Relaxed structures from a DFT study of interstitial H in a stack of amorphous HfO2 between Ru(0001) electrodes

They can include metastable forms and reference structures, such as a clean host or a free molecule. Learned potentials proposed many of the starting structures, and made any amorphous part.

A periodic cell (HHf43O86Ru75), relaxed in r2SCAN:
205
Lattice="9.7515 0 0 0.3751 9.7442 0 0.8912 0.2495 27.3937" pbc="T T T"
Ru 9.462 0.321 0.034
Ru 2.31 0.961 0.039
Ru 7.57 2.282 0.036
Ru 5.756 4.169 0.008
Ru 9.074 7.394 0.017
Ru 1.931 8.123 -0.001
Ru 0.4 2.827 0.113
Ru 8.304 4.801 0.057
Ru 3.828 0.487 2.041
Ru 6.442 1.141 2.025
Ru 4.571 3.098 2.027
Ru 2.7 5.071 1.982
Ru 5.312 5.723 1.998
Ru 7.937 6.342 2.039
Ru 0.824 6.985 2.026
Ru 3.46 7.642 1.997
Ru 6.085 8.3 1.99
Ru 9.072 1.782 2.124
Ru 1.945 2.442 2.137
Ru 7.205 3.729 2.122
Ru 9.834 4.408 2.109
Ru 8.688 8.935 2.052
Ru 1.582 9.591 2.055
Ru 9.438 0.263 4.219
Ru 2.336 0.92 4.205
Ru 4.958 1.569 4.181
Ru 7.571 2.203 4.209
Ru 0.445 2.881 4.214
Ru 3.072 3.577 4.179
Ru 5.688 4.221 4.166
Ru 8.335 4.848 4.203
Ru 1.229 5.502 4.194
Ru 3.828 6.133 4.172
Ru 6.447 6.791 4.178
Ru 9.083 7.436 4.202
Ru 1.956 8.078 4.202
Ru 4.587 8.726 4.181
Ru 7.195 9.374 4.195
Ru 3.809 0.47 6.336
Ru 1.954 2.447 6.304
Ru 4.571 3.107 6.277
Ru 7.179 3.733 6.296
Ru 9.825 4.404 6.33
Ru 2.705 5.061 6.335
Ru 5.326 5.718 6.345
Ru 7.953 6.325 6.333
Ru 3.453 7.646 6.334
Ru 6.448 1.143 6.358
Ru 9.076 1.783 6.361
Ru 0.823 7.005 6.37
Ru 6.051 8.298 6.36
Ru 8.68 8.942 6.382
Ru 1.559 9.596 6.353
Ru 3.116 3.548 8.302
Ru 2.32 0.949 8.439
Ru 4.936 1.645 8.363
Ru 7.532 2.253 8.374
Ru 0.526 2.874 8.371
Ru 5.673 4.176 8.374
Ru 8.331 4.753 8.357
Ru 6.505 6.798 8.425
Ru 9.048 7.386 8.405
Ru 1.962 8.115 8.386
Ru 4.525 8.738 8.438
Ru 7.109 9.436 8.444
Ru 9.422 0.221 8.493
Ru 1.211 5.482 8.456
Ru 3.83 6.114 8.495
H 5.994 2.73 9.47
O 1.634 2.103 10.142
O 8.796 3.518 10.26
O 7.649 7.076 10.324
O 6.487 0.215 10.529
O 1.264 5.289 10.616
O 9.214 0.185 10.799
O 3.717 5.892 10.772
Hf 2.138 7.276 10.94
Hf 8.915 5.499 10.993
Hf 2.768 3.767 11.133
Hf 5.685 6.269 11.107
Hf 4.516 0.213 11.202
Hf 9.687 2.06 11.286
Hf 8.138 8.722 11.55
O 4.083 2.158 11.592
O 7.009 4.891 11.634
O 9.926 7.355 11.661
O 3.028 9.019 11.685
O 5.828 8.138 11.869
O 1.231 3.224 12.307
O 3.523 4.242 12.928
O 9.205 4.918 12.967
O 2.262 6.999 13.134
O 7.987 7.084 13.146
O 5.365 6.043 13.192
O 4.494 0.312 13.339
O 9.166 1.786 13.33
O 7.626 9.511 13.395
Hf 4.377 2.464 13.736
O 6.245 3.087 13.713
Hf 7.228 4.785 13.731
Hf 10.041 6.666 13.765
Hf 2.848 9.287 13.777
O 2.256 1.557 13.902
Hf 6.213 7.942 13.941
Hf 0.836 2.959 14.349
Hf 3.587 5.852 14.312
O 10.452 8.77 14.381
O 1.492 5.012 14.59
O 4.262 7.931 14.617
Hf 8.405 0.608 14.828
O 6.769 6.179 15.194
O 8.627 3.914 15.258
O 4.241 4.223 15.296
O 4.376 1.614 15.695
O 9.564 6.626 15.802
O 6.45 8.681 15.883
O 2.688 9.471 15.872
O 9.883 1.573 15.974
O 7.298 1.555 16.209
O 2.596 6.768 16.17
O 1.935 3.136 16.267
Hf 1.133 8.348 16.536
O 8.865 8.946 16.483
Hf 4.662 9.475 16.473
Hf 1.341 5.129 16.673
Hf 7.616 7.087 16.759
Hf 4.033 3.17 16.97
Hf 7.96 3.382 17.053
O 5.945 3.587 17.697
O 5.334 6.528 17.671
Hf 0.999 1.943 17.831
O 3.084 4.798 17.841
O 9.93 3.946 17.939
O 7.862 5.375 17.858
Hf 7.46 0.292 17.95
O 5.497 0.679 17.982
O 1.012 6.687 18.079
O 3.878 8.787 18.157
O 1.075 9.629 18.176
O 3.018 1.815 18.266
Hf 3.355 6.821 18.368
O 8.513 1.973 18.484
O 7.491 8.12 18.517
Hf 6.023 5.214 18.985
Hf 4.333 0.788 19.655
Hf 9.603 5.517 19.702
O 4.312 6.051 20.044
O 2.442 7.578 20.042
O 8.634 9.762 20.067
O 7.353 6.152 20.228
Hf 1.033 9.016 20.209
O 1.558 4.83 20.304
O 10.415 1.586 20.402
O 8.474 3.952 20.372
O 5.548 8.76 20.408
O 9.521 7.438 20.453
O 6.155 1.454 20.625
O 5.638 4.077 20.652
Hf 7.473 8.119 20.699
Hf 8.345 2.005 20.809
O 3.207 9.737 20.79
O 3.61 2.475 20.877
Hf 3.231 4.562 21.293
Hf 4.027 7.781 21.382
Hf 7.038 5.035 21.977
Hf 2.015 1.451 22.064
Hf 5.331 2.431 22.222
O 5.906 6.859 22.178
O 1.237 9.292 22.219
O 2.96 6.243 22.422
O 7.317 3.035 22.456
O 8.894 5.671 22.482
O 8.885 1.292 22.747
O 2.022 3.451 22.7
O 7.72 8.597 22.742
O 4.772 4.253 22.925
O 3.98 1.161 22.994
O 4.08 8.345 23.364
Hf 9.44 9.117 23.577
O 6.957 5.341 24.093
O 10.381 7.406 24.076
Hf 6.186 7.471 24.125
O 1.72 1.284 24.153
Hf 2.651 6.904 24.298
Hf 7.994 2.232 24.363
O 5.989 2.363 24.43
Hf 9.132 5.795 24.425
O 9.362 3.682 24.48
Hf 3.545 0.241 24.743
Hf 1.648 3.257 24.712
Hf 5.337 4.296 24.943
O 4.601 6.305 25.037
O 1.601 5.337 25.066
O 8.467 0.432 25.189
O 7.944 7.377 25.178
O 5.689 9.102 25.245
O 3.56 3.486 25.305
O 2.618 8.594 25.39
Ru 5.862 1.871 27.349
Ru 2.009 5.672 27.317
Ru 4.708 6.355 27.275
Ru 7.426 7.025 27.278
Ru 5.5 9.013 27.324
Ru 8.153 9.686 27.32
Ru 3.879 3.731 27.38

A periodic cell (HHf43O86Ru75), relaxed in r2SCAN:
205
Lattice="9.7515 0 0 0.3751 9.7442 0 0.8912 0.2495 27.3937" pbc="T T T"
Ru 9.498 0.333 0.028
Ru 2.342 0.971 0.033
Ru 7.601 2.294 0.027
Ru 5.787 4.182 -0.001
Ru 8.337 4.814 0.048
Ru 9.105 7.407 0.013
Ru 1.96 8.131 -0.003
Ru 0.431 2.838 0.107
Ru 3.862 0.499 2.035
Ru 6.473 1.155 2.018
Ru 4.604 3.11 2.02
Ru 2.734 5.084 1.979
Ru 5.346 5.738 1.988
Ru 7.97 6.356 2.031
Ru 0.858 6.997 2.021
Ru 3.494 7.656 1.994
Ru 6.116 8.311 1.984
Ru 8.722 8.949 2.048
Ru 9.107 1.793 2.115
Ru 1.981 2.452 2.136
Ru 7.238 3.744 2.112
Ru 9.868 4.42 2.105
Ru 1.617 9.603 2.051
Ru 9.478 0.277 4.214
Ru 2.371 0.93 4.205
Ru 4.992 1.586 4.168
Ru 7.608 2.216 4.194
Ru 0.481 2.893 4.206
Ru 3.108 3.589 4.172
Ru 5.72 4.235 4.152
Ru 8.37 4.864 4.189
Ru 1.262 5.513 4.193
Ru 3.861 6.151 4.172
Ru 6.477 6.804 4.175
Ru 9.12 7.448 4.192
Ru 1.993 8.089 4.199
Ru 4.619 8.74 4.181
Ru 7.227 9.387 4.181
Ru 3.856 0.49 6.341
Ru 6.487 1.17 6.345
Ru 9.112 1.801 6.343
Ru 1.995 2.465 6.304
Ru 4.614 3.121 6.263
Ru 7.212 3.747 6.265
Ru 9.86 4.409 6.32
Ru 2.741 5.076 6.333
Ru 7.992 6.34 6.324
Ru 3.489 7.661 6.335
Ru 5.362 5.718 6.35
Ru 0.858 7.018 6.369
Ru 6.085 8.315 6.35
Ru 8.719 8.957 6.364
Ru 1.597 9.609 6.35
Ru 3.176 3.561 8.305
Ru 8.339 4.798 8.326
Ru 2.367 0.977 8.439
Ru 4.986 1.67 8.355
Ru 7.588 2.297 8.37
Ru 0.565 2.869 8.358
Ru 5.721 4.174 8.36
Ru 6.537 6.819 8.416
Ru 9.092 7.405 8.394
Ru 1.994 8.129 8.389
Ru 4.572 8.759 8.448
Ru 7.158 9.445 8.396
Ru 9.442 0.233 8.484
Ru 1.229 5.483 8.452
Ru 3.856 6.131 8.501
O 1.645 2.088 10.161
O 8.713 3.418 10.331
O 7.646 7.097 10.332
H 6.746 1.317 10.48
O 1.236 5.28 10.625
O 6.464 0.423 10.743
O 9.161 0.158 10.831
O 3.689 5.916 10.773
Hf 8.871 5.45 10.943
Hf 2.085 7.256 10.932
Hf 2.747 3.777 11.127
Hf 5.657 6.315 11.072
Hf 4.331 0.191 11.231
Hf 9.715 2.021 11.306
O 4.05 2.142 11.601
O 6.955 4.924 11.623
Hf 8.152 8.667 11.626
O 9.879 7.334 11.682
O 2.916 9.033 11.726
O 5.861 8.21 11.809
O 1.217 3.237 12.326
O 3.523 4.242 12.918
O 9.151 4.923 12.952
O 2.227 6.975 13.139
O 5.314 6.115 13.158
O 7.949 7.113 13.195
O 4.449 0.28 13.349
O 9.165 1.758 13.346
O 7.596 9.519 13.431
Hf 4.355 2.461 13.744
O 6.217 3.093 13.694
Hf 7.187 4.801 13.722
Hf 10.01 6.631 13.775
Hf 2.767 9.273 13.838
O 2.229 1.547 13.918
Hf 6.148 7.987 13.935
Hf 3.564 5.85 14.308
Hf 0.81 2.95 14.365
O 10.429 8.753 14.394
O 1.46 4.995 14.595
O 4.209 7.938 14.643
Hf 8.377 0.61 14.853
O 8.587 3.909 15.247
O 6.7 6.169 15.188
O 4.212 4.209 15.288
O 4.352 1.608 15.695
O 9.529 6.61 15.814
O 6.403 8.679 15.885
O 2.639 9.474 15.913
O 9.844 1.588 16
O 7.262 1.551 16.221
O 2.567 6.757 16.17
O 1.913 3.128 16.28
O 8.829 8.94 16.485
Hf 4.627 9.477 16.493
Hf 1.086 8.323 16.564
Hf 1.323 5.119 16.682
Hf 7.553 7.073 16.756
Hf 4.012 3.163 16.974
Hf 7.942 3.375 17.052
O 5.922 3.577 17.698
O 5.326 6.526 17.67
O 3.072 4.793 17.843
O 7.832 5.362 17.848
Hf 0.976 1.935 17.857
Hf 7.44 0.285 17.966
O 5.476 0.672 17.99
O 9.91 3.946 17.95
O 1.002 6.683 18.088
O 3.858 8.776 18.174
O 1.04 9.619 18.188
O 3.003 1.804 18.269
Hf 3.337 6.814 18.377
O 8.492 1.969 18.493
O 7.471 8.111 18.519
Hf 6.007 5.202 18.987
Hf 4.323 0.79 19.669
Hf 9.594 5.506 19.723
O 4.304 6.048 20.043
O 2.428 7.57 20.053
O 8.616 9.754 20.074
O 7.344 6.139 20.222
Hf 1.02 9.009 20.22
O 1.555 4.824 20.309
O 10.407 1.583 20.396
O 8.463 3.942 20.378
O 5.539 8.762 20.413
O 9.507 7.433 20.455
O 6.148 1.454 20.63
O 5.626 4.071 20.653
Hf 7.458 8.104 20.703
Hf 8.333 1.995 20.817
O 3.197 9.732 20.797
O 3.605 2.471 20.88
Hf 3.228 4.556 21.302
Hf 4.02 7.779 21.385
Hf 7.032 5.027 21.975
Hf 2.007 1.448 22.071
Hf 5.328 2.428 22.231
O 5.908 6.859 22.17
O 1.226 9.294 22.223
O 2.964 6.237 22.427
O 7.314 3.03 22.461
O 8.894 5.668 22.462
O 2.024 3.449 22.702
O 7.708 8.599 22.739
O 8.879 1.284 22.752
O 4.78 4.254 22.926
O 3.975 1.161 22.996
O 4.08 8.345 23.363
Hf 9.429 9.107 23.583
O 6.966 5.345 24.088
O 10.392 7.402 24.058
Hf 6.197 7.476 24.119
O 1.72 1.285 24.157
Hf 2.66 6.903 24.304
Hf 7.998 2.231 24.373
O 5.992 2.363 24.437
Hf 9.143 5.793 24.409
O 9.369 3.682 24.463
Hf 3.548 0.242 24.748
Hf 1.652 3.256 24.722
Hf 5.348 4.302 24.945
O 4.616 6.31 25.035
O 1.603 5.337 25.061
O 8.465 0.426 25.19
O 7.964 7.386 25.155
O 5.697 9.105 25.236
O 3.567 3.502 25.301
O 2.618 8.597 25.39
Ru 5.894 1.886 27.335
Ru 2.039 5.685 27.315
Ru 4.735 6.367 27.27
Ru 7.458 7.038 27.267
Ru 5.529 9.024 27.316
Ru 8.184 9.7 27.311
Ru 3.908 3.743 27.376

A periodic cell (HHf43O86Ru75), relaxed in r2SCAN:
205
Lattice="9.7515 0 0 0.3751 9.7442 0 0.8912 0.2495 27.3937" pbc="T T T"
Ru 9.497 0.326 0.034
Ru 2.336 0.965 0.039
Ru 7.601 2.285 0.031
Ru 5.786 4.171 0.001
Ru 9.106 7.398 0.017
Ru 1.96 8.124 0.001
Ru 0.434 2.831 0.114
Ru 8.335 4.807 0.053
Ru 3.862 0.492 2.039
Ru 6.474 1.146 2.021
Ru 4.602 3.104 2.026
Ru 2.733 5.073 1.987
Ru 5.348 5.728 1.994
Ru 7.969 6.348 2.036
Ru 0.858 6.989 2.026
Ru 3.493 7.647 1.997
Ru 6.117 8.303 1.986
Ru 9.105 1.787 2.12
Ru 1.981 2.446 2.141
Ru 7.238 3.735 2.117
Ru 9.866 4.411 2.112
Ru 8.721 8.94 2.051
Ru 1.616 9.595 2.055
Ru 9.476 0.272 4.22
Ru 2.374 0.923 4.205
Ru 4.994 1.577 4.178
Ru 7.605 2.209 4.203
Ru 0.482 2.882 4.213
Ru 3.111 3.578 4.184
Ru 5.723 4.224 4.158
Ru 8.368 4.85 4.197
Ru 1.264 5.507 4.196
Ru 3.864 6.143 4.175
Ru 6.476 6.796 4.181
Ru 9.119 7.441 4.199
Ru 1.99 8.082 4.201
Ru 4.62 8.734 4.182
Ru 7.229 9.377 4.186
Ru 3.851 0.484 6.345
Ru 6.487 1.146 6.35
Ru 1.987 2.45 6.307
Ru 4.626 3.11 6.273
Ru 7.212 3.744 6.287
Ru 9.864 4.405 6.326
Ru 2.733 5.074 6.331
Ru 5.363 5.711 6.347
Ru 7.992 6.333 6.331
Ru 3.489 7.657 6.334
Ru 9.11 1.795 6.363
Ru 0.853 7.008 6.369
Ru 6.09 8.306 6.353
Ru 8.715 8.949 6.379
Ru 1.594 9.601 6.354
Ru 3.161 3.556 8.314
Ru 2.348 0.955 8.441
Ru 5.005 1.639 8.366
Ru 7.559 2.267 8.371
Ru 0.575 2.871 8.369
Ru 5.748 4.193 8.374
Ru 8.358 4.757 8.35
Ru 6.537 6.808 8.419
Ru 9.098 7.387 8.398
Ru 1.994 8.117 8.385
Ru 4.562 8.745 8.43
Ru 7.141 9.448 8.434
Ru 9.453 0.223 8.49
Ru 1.235 5.484 8.456
Ru 3.853 6.152 8.478
H 4.426 3.473 9.53
O 1.6 2.077 10.161
O 8.737 3.499 10.261
O 7.603 7.071 10.335
O 6.442 0.26 10.518
O 1.237 5.284 10.623
O 9.182 0.176 10.8
O 3.691 5.909 10.754
Hf 2.102 7.272 10.941
Hf 8.875 5.494 10.986
Hf 2.719 3.759 11.139
Hf 5.656 6.274 11.104
Hf 4.47 0.204 11.216
Hf 9.647 2.052 11.287
Hf 8.092 8.729 11.54
O 4.046 2.142 11.61
O 6.971 4.887 11.633
O 9.884 7.351 11.654
O 2.99 9.014 11.693
O 5.807 8.149 11.863
O 1.185 3.22 12.314
O 3.489 4.24 12.922
O 9.166 4.921 12.962
O 2.225 6.993 13.134
O 7.951 7.09 13.15
O 5.329 6.05 13.184
O 9.133 1.776 13.335
O 4.463 0.3 13.351
O 7.593 9.516 13.388
Hf 4.345 2.46 13.741
O 6.212 3.085 13.714
Hf 7.193 4.784 13.73
Hf 10.003 6.662 13.763
Hf 2.809 9.282 13.786
O 2.226 1.552 13.906
Hf 6.178 7.946 13.939
Hf 3.554 5.849 14.31
Hf 0.802 2.951 14.355
O 10.422 8.766 14.385
O 1.458 5.006 14.589
O 4.227 7.925 14.62
Hf 8.373 0.599 14.83
O 6.734 6.175 15.192
O 8.597 3.91 15.255
O 4.209 4.219 15.293
O 4.349 1.612 15.697
O 9.535 6.621 15.803
O 6.422 8.68 15.879
O 2.658 9.468 15.878
O 9.85 1.573 15.978
O 7.271 1.549 16.212
O 2.569 6.761 16.168
O 1.909 3.131 16.269
Hf 1.104 8.34 16.54
O 8.837 8.94 16.486
Hf 4.635 9.473 16.473
Hf 1.315 5.124 16.672
Hf 7.582 7.08 16.758
Hf 4.009 3.169 16.971
Hf 7.938 3.374 17.052
O 5.921 3.581 17.699
O 5.318 6.522 17.67
Hf 0.977 1.937 17.834
O 3.061 4.794 17.84
O 9.909 3.943 17.942
O 7.838 5.366 17.852
Hf 7.44 0.287 17.955
O 5.476 0.672 17.982
O 0.992 6.681 18.08
O 3.858 8.779 18.156
O 1.052 9.623 18.178
O 2.998 1.81 18.267
Hf 3.336 6.815 18.368
O 8.494 1.968 18.487
O 7.47 8.114 18.518
Hf 6.007 5.207 18.985
Hf 4.319 0.786 19.657
Hf 9.594 5.511 19.708
O 4.298 6.046 20.041
O 2.427 7.572 20.044
O 8.619 9.755 20.069
O 7.344 6.143 20.224
Hf 1.019 9.011 20.21
O 1.549 4.825 20.308
O 10.403 1.581 20.402
O 8.464 3.946 20.376
O 5.535 8.758 20.408
O 9.508 7.433 20.453
O 6.145 1.452 20.622
O 5.626 4.073 20.654
Hf 7.458 8.11 20.698
Hf 8.335 1.997 20.811
O 3.194 9.731 20.79
O 3.601 2.47 20.876
Hf 3.224 4.556 21.296
Hf 4.016 7.777 21.38
Hf 7.035 5.027 21.974
Hf 2.006 1.444 22.066
Hf 5.325 2.427 22.222
O 5.902 6.853 22.172
O 1.226 9.287 22.22
O 2.956 6.238 22.424
O 7.311 3.029 22.457
O 8.892 5.668 22.476
O 8.875 1.283 22.748
O 2.017 3.445 22.7
O 7.707 8.593 22.739
O 4.764 4.247 22.927
O 3.974 1.156 22.99
O 4.078 8.342 23.362
Hf 9.429 9.106 23.577
O 6.957 5.336 24.089
O 10.384 7.402 24.076
Hf 6.187 7.468 24.119
O 1.718 1.279 24.155
Hf 2.654 6.901 24.301
Hf 7.992 2.227 24.367
O 5.987 2.357 24.432
Hf 9.135 5.789 24.42
O 9.364 3.676 24.474
Hf 3.549 0.239 24.743
Hf 1.649 3.252 24.714
Hf 5.337 4.293 24.941
O 4.607 6.303 25.037
O 1.607 5.331 25.063
O 8.463 0.424 25.187
O 7.949 7.375 25.165
O 5.693 9.099 25.239
O 3.563 3.477 25.308
O 2.625 8.592 25.394
Ru 5.894 1.877 27.344
Ru 2.038 5.678 27.32
Ru 4.734 6.357 27.276
Ru 7.455 7.03 27.273
Ru 5.528 9.018 27.32
Ru 8.182 9.692 27.314
Ru 3.909 3.736 27.381

A periodic cell (HHf43O86Ru75), relaxed in r2SCAN:
205
Lattice="9.7515 0 0 0.3751 9.7442 0 0.8912 0.2495 27.3937" pbc="T T T"
Ru 9.482 0.31 0.029
Ru 2.332 0.948 0.039
Ru 7.584 2.268 0.031
Ru 5.772 4.156 0.002
Ru 8.323 4.79 0.05
Ru 9.091 7.382 0.015
Ru 1.945 8.11 0
Ru 0.418 2.814 0.109
Ru 3.848 0.473 2.036
Ru 6.46 1.13 2.024
Ru 4.589 3.085 2.02
Ru 2.719 5.057 1.98
Ru 5.331 5.708 1.994
Ru 7.955 6.328 2.035
Ru 0.841 6.97 2.025
Ru 3.479 7.63 1.997
Ru 6.102 8.283 1.987
Ru 8.707 8.923 2.048
Ru 9.09 1.769 2.118
Ru 1.965 2.428 2.135
Ru 7.225 3.717 2.115
Ru 9.852 4.392 2.108
Ru 1.597 9.578 2.056
Ru 9.461 0.25 4.214
Ru 2.359 0.901 4.197
Ru 4.979 1.557 4.169
Ru 7.588 2.191 4.202
Ru 0.465 2.866 4.21
Ru 3.094 3.559 4.175
Ru 5.707 4.205 4.156
Ru 8.354 4.83 4.199
Ru 1.248 5.483 4.191
Ru 3.845 6.121 4.169
Ru 6.462 6.776 4.174
Ru 9.101 7.421 4.196
Ru 1.976 8.059 4.194
Ru 4.605 8.713 4.187
Ru 7.213 9.357 4.182
Ru 3.833 0.48 6.332
Ru 6.467 1.122 6.344
Ru 9.093 1.771 6.349
Ru 1.978 2.42 6.3
Ru 4.601 3.085 6.28
Ru 7.197 3.717 6.289
Ru 9.847 4.386 6.325
Ru 2.724 5.04 6.339
Ru 5.347 5.687 6.347
Ru 7.971 6.305 6.334
Ru 3.46 7.622 6.33
Ru 6.091 8.277 6.348
Ru 1.584 9.579 6.344
Ru 0.842 6.985 6.362
Ru 8.701 8.927 6.373
Ru 3.149 3.511 8.303
Ru 2.334 0.946 8.434
Ru 4.989 1.648 8.363
Ru 7.531 2.244 8.365
Ru 0.558 2.847 8.352
Ru 5.7 4.151 8.356
Ru 8.348 4.717 8.364
Ru 6.54 6.767 8.408
Ru 9.089 7.367 8.393
Ru 1.956 8.09 8.372
Ru 4.558 8.678 8.423
Ru 7.143 9.427 8.422
Ru 9.444 0.205 8.483
Ru 1.221 5.462 8.452
Ru 3.83 6.077 8.48
H 4.568 8.286 10.016
O 1.608 2.12 10.139
O 8.733 3.529 10.279
O 7.584 7.098 10.339
O 6.42 0.255 10.501
O 1.234 5.31 10.621
O 9.163 0.21 10.802
O 3.693 5.93 10.761
Hf 2.093 7.3 10.941
Hf 8.87 5.52 10.984
Hf 2.744 3.797 11.125
Hf 5.655 6.325 11.135
Hf 4.466 0.234 11.246
Hf 9.663 2.081 11.283
O 4.066 2.197 11.582
O 6.961 4.922 11.637
Hf 8.085 8.755 11.55
O 9.883 7.378 11.655
O 2.958 9.067 11.708
O 5.84 8.185 11.928
O 1.212 3.241 12.306
O 3.496 4.276 12.921
O 9.176 4.932 12.959
O 2.231 7.015 13.132
O 5.337 6.073 13.204
O 7.966 7.098 13.16
O 4.457 0.359 13.339
O 9.145 1.803 13.332
O 7.608 9.53 13.41
Hf 4.347 2.5 13.737
O 6.22 3.11 13.714
Hf 7.205 4.802 13.734
Hf 10.011 6.681 13.765
Hf 2.805 9.318 13.796
O 2.23 1.586 13.915
Hf 6.206 7.951 13.979
Hf 0.808 2.986 14.347
Hf 3.556 5.879 14.314
O 10.434 8.788 14.389
O 1.464 5.032 14.591
O 4.238 7.969 14.618
Hf 8.393 0.626 14.835
O 6.749 6.193 15.205
O 8.603 3.931 15.256
O 4.213 4.244 15.292
O 4.359 1.636 15.694
O 9.545 6.64 15.807
O 6.428 8.695 15.909
O 2.66 9.496 15.891
O 9.858 1.603 15.982
O 7.278 1.566 16.213
O 2.582 6.782 16.17
O 1.918 3.154 16.269
Hf 1.112 8.357 16.549
O 8.848 8.96 16.489
Hf 4.639 9.501 16.481
Hf 1.325 5.143 16.678
Hf 7.599 7.095 16.776
Hf 4.017 3.187 16.97
Hf 7.949 3.389 17.054
O 5.932 3.598 17.694
O 5.329 6.537 17.678
Hf 0.988 1.955 17.834
O 3.07 4.813 17.843
O 9.919 3.959 17.945
O 7.85 5.38 17.861
Hf 7.444 0.304 17.957
O 5.482 0.695 17.986
O 1.001 6.701 18.083
O 3.868 8.798 18.162
O 1.061 9.641 18.183
O 3.008 1.826 18.264
Hf 3.349 6.831 18.372
O 8.501 1.981 18.489
O 7.481 8.131 18.527
Hf 6.014 5.218 18.99
Hf 4.324 0.797 19.661
Hf 9.598 5.521 19.717
O 4.306 6.057 20.045
O 2.434 7.582 20.047
O 8.627 9.767 20.074
O 7.347 6.156 20.229
Hf 1.026 9.022 20.213
O 1.555 4.833 20.309
O 10.409 1.593 20.407
O 8.465 3.956 20.376
O 5.541 8.768 20.413
O 9.513 7.445 20.458
O 6.151 1.458 20.626
O 5.631 4.079 20.652
Hf 7.464 8.122 20.706
Hf 8.341 2.008 20.815
O 3.198 9.74 20.791
O 3.607 2.477 20.879
Hf 3.229 4.563 21.298
Hf 4.021 7.785 21.385
Hf 7.035 5.035 21.975
Hf 2.011 1.454 22.069
Hf 5.33 2.432 22.226
O 5.905 6.862 22.176
O 1.233 9.296 22.222
O 2.96 6.244 22.425
O 7.316 3.037 22.458
O 8.895 5.674 22.472
O 2.023 3.453 22.703
O 7.714 8.599 22.746
O 8.88 1.29 22.751
O 4.774 4.255 22.925
O 3.978 1.161 22.994
O 4.081 8.345 23.366
Hf 9.438 9.115 23.58
O 6.961 5.341 24.09
O 10.386 7.406 24.073
Hf 6.189 7.471 24.124
O 1.721 1.285 24.156
Hf 2.656 6.904 24.303
Hf 7.995 2.232 24.369
O 5.99 2.36 24.428
Hf 9.138 5.793 24.417
O 9.365 3.683 24.47
Hf 3.547 0.244 24.746
Hf 1.649 3.257 24.718
Hf 5.341 4.295 24.942
O 4.608 6.304 25.038
O 1.603 5.336 25.064
O 8.47 0.429 25.191
O 7.95 7.375 25.173
O 5.692 9.1 25.244
O 3.563 3.49 25.299
O 2.62 8.596 25.393
Ru 5.873 1.86 27.341
Ru 2.024 5.66 27.314
Ru 4.723 6.346 27.273
Ru 7.442 7.013 27.273
Ru 5.516 8.998 27.321
Ru 8.169 9.676 27.316
Ru 3.895 3.719 27.375
